Relaxed structures: Cmcm TaB(010) on P42/mnm MnO2(100)

6 cells of TaB(010) on 5 of MnO2(100), with [10-2] along [012]; the film is strained by +3.4% and −1.9% in the plane and −0.1% along its normal. The learned potential PET-MAD placed the film on the substrate, for up to three pairs of terminations. DFT then relaxed up to 6 Å on each side of the interface, with the rest of the substrate held and the rest of the film rigid, and the same atoms of each slab alone.

The strained slab of Cmcm TaB(010) alone (36 B and 36 Ta atoms), relaxed in r2SCAN+rVV10:
72
Lattice="-5.7249 4.3807 0 -2.8625 -8.7615 0 0 0 25.6" pbc="T T F"
Ta -2.337 -6.601 7.236
Ta -6.631 -5.141 7.236
Ta -3.769 -3.681 7.236
Ta -0.906 -2.22 7.236
Ta -5.2 -0.761 7.236
Ta -2.337 0.699 7.236
B -4.484 -5.871 7.961
B -1.622 -4.411 7.961
B -5.916 -2.951 7.961
B -3.053 -1.49 7.961
B -0.191 -0.03 7.961
B -4.484 1.43 7.961
B -3.769 -7.331 8.966
B -5.2 -4.411 8.966
B -2.338 -2.951 8.966
B -6.631 -1.49 8.966
B -3.769 -0.03 8.966
B -5.2 2.89 8.966
Ta -3.053 -5.141 9.713
Ta -7.347 -3.681 9.713
Ta -4.484 -2.221 9.713
Ta -1.622 -0.76 9.713
Ta -5.916 0.7 9.713
Ta -3.053 2.16 9.713
Ta -3.769 -7.332 11.555
Ta -5.2 -4.411 11.555
Ta -2.337 -2.951 11.555
Ta -6.631 -1.49 11.555
Ta -3.769 -0.03 11.555
Ta -5.2 2.89 11.555
B -3.053 -5.141 12.269
B -7.347 -3.681 12.269
B -4.484 -2.221 12.269
B -1.622 -0.761 12.269
B -5.916 0.7 12.269
B -3.053 2.16 12.269
B -2.337 -6.601 13.336
B -6.631 -5.141 13.336
B -3.769 -3.681 13.336
B -0.906 -2.22 13.336
B -5.2 -0.76 13.336
B -2.337 0.7 13.336
Ta -4.485 -5.87 14.052
Ta -1.622 -4.41 14.052
Ta -5.916 -2.95 14.052
Ta -3.053 -1.49 14.052
Ta -0.191 -0.029 14.052
Ta -4.485 1.431 14.052
Ta -2.338 -6.602 15.851
Ta -6.631 -5.141 15.851
Ta -3.769 -3.681 15.851
Ta -0.906 -2.221 15.851
Ta -5.2 -0.761 15.851
Ta -2.338 0.699 15.851
B -4.486 -5.869 16.588
B -1.623 -4.409 16.588
B -5.917 -2.949 16.588
B -3.054 -1.489 16.588
B -0.192 -0.028 16.588
B -4.486 1.432 16.588
B -3.769 -7.333 17.6
B -5.2 -4.413 17.6
B -2.338 -2.953 17.6
B -6.631 -1.492 17.6
B -3.769 -0.032 17.6
B -5.2 2.889 17.6
Ta -3.053 -5.141 18.324
Ta -7.346 -3.681 18.324
Ta -4.484 -2.221 18.324
Ta -1.621 -0.76 18.324
Ta -5.915 0.7 18.324
Ta -3.053 2.16 18.324
